Relaxed structures: I4/mmm Ba2ZrO4(001) on Pm-3m SrZrO3(100)

1 cell of Ba2ZrO4(001) on 1 of SrZrO3(100), with [100] along [010]; the film is strained by −1.0% and −1.0% in the plane and +0.9% along its normal. The learned potential PET-MAD placed the film on the substrate, for up to three pairs of terminations. DFT then relaxed up to 6 Å on each side of the interface, with the rest of the substrate held and the rest of the film rigid, and the same atoms of each slab alone.

The interface (6 Ba, 27 O, 5 Sr and 8 Zr atoms), relaxed in r2SCAN+rVV10:
46
Lattice="4.1398 0 0 0 4.1398 0 0 0 51.84" pbc="T T F"
O 2.052 2.053 6.702
Sr 0.012 0.011 7.013
Zr 2.069 2.069 8.727
O 4.137 2.063 8.784
O 2.067 4.137 8.784
O 2.069 2.069 10.859
Sr 0 4.137 10.92
O 2.07 0 12.915
O 0 2.07 12.915
Zr 2.07 2.07 12.915
Sr 0 0 14.985
O 2.07 2.07 14.985
O 2.07 0 17.055
O 0 2.07 17.055
Zr 2.07 2.07 17.055
Sr 0 0 19.125
O 2.07 2.07 19.125
O 0.006 2.065 21.191
Zr 2.071 2.07 21.191
O 2.088 4.138 21.191
Sr 4.116 0.006 23.249
O 2.087 2.067 23.259
O 0.005 2.069 25.288
Zr 2.071 2.07 25.32
O 2.081 4.139 25.288
O 2.076 2.07 27.436
Ba 0.003 4.138 27.409
O 2.075 0 29.54
O 0.005 2.07 29.54
Zr 2.075 2.069 29.567
Ba 0.005 4.139 31.528
O 2.076 2.07 31.672
O 0.006 4.138 34.172
Ba 2.076 2.068 34.297
O 0.005 2.069 36.302
Zr 0.006 4.138 36.303
O 2.076 4.135 36.304
Ba 2.076 2.068 38.308
O 0.006 4.138 38.433
O 2.071 2.076 40.922
Ba 0.003 4.139 41.053
O 2.067 0.001 43.075
O 0.002 2.064 43.076
Zr 2.073 2.07 43.08
Ba 0.009 0.001 45.052
O 2.066 2.072 45.156

The strained slab of I4/mmm Ba2ZrO4(001) alone (6 Ba, 12 O and 3 Zr atoms), relaxed in r2SCAN+rVV10:
21
Lattice="4.1398 0 0 0 4.1398 0 0 0 30.72" pbc="T T F"
O 2.074 2.069 6.5
Ba 0.006 0.001 6.605
O 0.005 2.067 8.581
Zr 2.075 2.069 8.578
O 2.075 4.139 8.581
Ba 0.005 4.138 10.61
O 2.074 2.07 10.729
O 0.007 4.138 13.23
Ba 2.077 2.067 13.355
O 0.006 2.068 15.359
Zr 0.007 4.138 15.36
O 2.077 4.134 15.361
Ba 2.076 2.067 17.366
O 0.007 4.138 17.491
O 2.072 2.076 19.98
Ba 0.004 4.138 20.111
O 2.068 0 22.133
O 0.003 2.064 22.134
Zr 2.073 2.07 22.137
Ba 0.01 0.001 24.11
O 2.067 2.072 24.213

The interface (6 Ba, 27 O, 5 Sr and 8 Zr atoms), relaxed in r2SCAN+rVV10:
46
Lattice="4.1398 0 0 0 4.1398 0 0 0 51.84" pbc="T T F"
O 0.002 2.064 6.648
Zr 2.068 2.065 6.634
O 2.075 4.136 6.647
Sr 4.132 4.134 8.468
O 2.075 2.068 8.588
O 0.004 2.07 10.674
Zr 2.071 2.069 10.679
O 2.084 4.139 10.676
Sr 0 0 12.725
O 2.07 2.07 12.725
O 2.07 0 14.795
O 0 2.07 14.795
Zr 2.07 2.07 14.795
Sr 0 0 16.865
O 2.07 2.07 16.865
O 2.07 0 18.935
O 0 2.07 18.935
Zr 2.07 2.07 18.935
O 2.114 2.095 20.998
Sr 4.097 4.11 20.963
O 2.079 0.004 23.063
O 0.004 2.08 23.052
Zr 2.051 2.068 23.09
Sr 4.044 4.127 24.931
O 2.172 2.09 25.146
O 4.107 4.136 27.446
Ba 2.027 2.067 27.644
O 4.094 2.066 29.615
O 2.03 4.132 29.615
Zr 4.102 4.137 29.597
Ba 2.032 2.065 31.598
O 4.103 0.001 31.719
O 2.034 2.063 34.222
Ba 4.104 4.132 34.347
Zr 2.034 2.062 36.352
O 4.104 2.059 36.354
O 2.034 4.133 36.352
Ba 4.104 4.132 38.358
O 2.034 2.063 38.483
O 4.1 0 40.972
Ba 2.032 2.063 41.103
O 4.096 2.065 43.125
O 2.03 4.128 43.126
Zr 4.101 4.134 43.129
Ba 2.038 2.065 45.102
O 4.095 4.136 45.206
